Relaxed surfaces of Pd5AuSn2 (Pbam)

Miller indices refer to the conventional cell with roughly a = 5.7 Å, b = 11.3 Å, c = 4.1 Å. A slab's termination, or an adsorbate's site, needn't be the most stable one. Unless it was free, the lattice is the bulk crystal's, which may come from another functional.

A (041) slab with S added as an adsorbate (Au16Pd80SSn32), relaxed in r2SCAN with the first 64 atoms held:
129
Lattice="11.381 0 0 0 19.8384 0 0 0 21.3984" pbc="T T F"
Sn 1.579 0.703 5.888
Sn 7.269 0.703 5.888
Au 0.026 3.231 5.866
Au 5.716 3.231 5.866
Sn 1.267 10.622 5.888
Sn 6.957 10.622 5.888
Au 2.819 13.151 5.866
Au 8.51 13.151 5.866
Pd 2.869 3.239 6.019
Pd 8.56 3.239 6.019
Pd 1.311 5.71 5.972
Pd 7.002 5.71 5.972
Sn 4.11 5.776 5.972
Sn 9.801 5.776 5.972
Pd 2.696 8.213 6.022
Pd 5.538 8.188 5.995
Pd 8.387 8.213 6.022
Pd 11.229 8.188 5.995
Pd 5.666 13.158 6.019
Pd 11.357 13.158 6.019
Pd 1.534 15.63 5.972
Pd 7.225 15.63 5.972
Sn 4.425 15.695 5.972
Sn 10.116 15.695 5.972
Pd 0.149 18.132 6.022
Pd 2.997 18.107 5.995
Pd 5.84 18.132 6.022
Pd 8.688 18.107 5.995
Pd 4.355 0.796 6.069
Pd 10.046 0.796 6.069
Pd 4.181 10.715 6.069
Pd 9.871 10.715 6.069
Sn 1.259 7.284 8.165
Sn 6.949 7.284 8.165
Sn 1.586 17.203 8.165
Sn 7.277 17.203 8.165
Pd 1.315 2.363 8.266
Sn 4.09 2.413 8.313
Pd 7.006 2.363 8.266
Sn 9.781 2.413 8.313
Pd 5.523 4.805 8.254
Pd 11.214 4.805 8.254
Pd 2.678 4.871 8.323
Pd 8.369 4.871 8.323
Pd 4.186 7.353 8.315
Pd 9.876 7.353 8.315
Au 2.829 9.8 8.307
Pd 5.671 9.811 8.333
Au 8.52 9.8 8.307
Pd 11.361 9.811 8.333
Pd 1.53 12.282 8.266
Sn 4.445 12.333 8.313
Pd 7.22 12.282 8.266
Sn 10.136 12.333 8.313
Pd 3.013 14.724 8.254
Pd 8.703 14.724 8.254
Pd 0.167 14.79 8.323
Pd 5.857 14.79 8.323
Pd 4.35 17.272 8.315
Pd 10.041 17.272 8.315
Au 0.016 19.719 8.307
Pd 2.865 19.731 8.333
Au 5.706 19.719 8.307
Pd 8.555 19.731 8.333
Pd 8.503 16.402 10.548
Pd 5.526 1.498 10.572
Pd 11.218 1.488 10.576
Pd 2.675 1.55 10.647
Pd 8.375 1.559 10.64
Sn 1.248 3.944 10.584
Sn 6.938 3.945 10.583
Pd 4.164 3.995 10.632
Pd 9.857 3.996 10.635
Pd 0.019 6.46 10.567
Au 2.865 6.468 10.593
Pd 5.71 6.466 10.565
Au 8.549 6.47 10.587
Pd 1.505 8.91 10.573
Pd 7.201 8.926 10.587
Pd 3.011 11.412 10.569
Pd 8.705 11.421 10.564
Pd 5.859 11.469 10.641
Sn 1.574 13.872 10.588
Pd 4.378 13.921 10.628
Sn 7.297 13.861 10.583
Pd 2.82 16.372 10.575
Au 5.67 16.421 10.574
Au 11.351 16.359 10.649
Pd 1.326 18.826 10.569
Pd 7.033 18.87 10.578
Sn 4.432 8.987 10.726
Sn 10.117 8.979 10.719
Pd 0.166 11.472 10.673
Pd 10.067 13.929 10.689
Sn 4.102 18.925 10.723
Sn 9.805 18.907 10.738
Pd 1.503 5.56 12.833
Pd 7.194 5.559 12.829
Pd 6.977 15.49 12.821
Sn 1.27 0.594 12.921
Sn 6.968 0.616 12.935
Pd 4.179 0.674 12.928
Pd 9.857 0.656 12.926
Pd 0.029 3.118 12.883
Pd 5.714 3.13 12.885
Pd 3.001 8.045 12.881
Pd 8.674 8.025 12.882
Pd 0.145 8.083 12.903
Pd 5.842 8.083 12.906
Sn 1.607 10.444 12.902
Sn 7.25 10.491 12.921
Pd 9.988 10.503 12.905
Pd 4.382 10.552 12.92
Pd 2.854 13.03 12.855
Pd 8.509 13.054 12.873
Pd 1.516 15.55 12.891
Pd 5.542 18.024 12.873
Pd 8.356 18.045 12.905
Pd 11.236 17.983 12.874
Pd 2.711 18.074 12.888
Au 2.872 3.133 13.035
Au 8.565 3.13 13.035
Sn 4.424 5.645 13.022
Sn 10.113 5.639 13.019
Au 5.668 13.025 13.028
Sn 4.205 15.611 13.012
Au 11.378 12.831 13.088
Sn 9.67 15.658 13.109
S 0.106 14.692 14.593
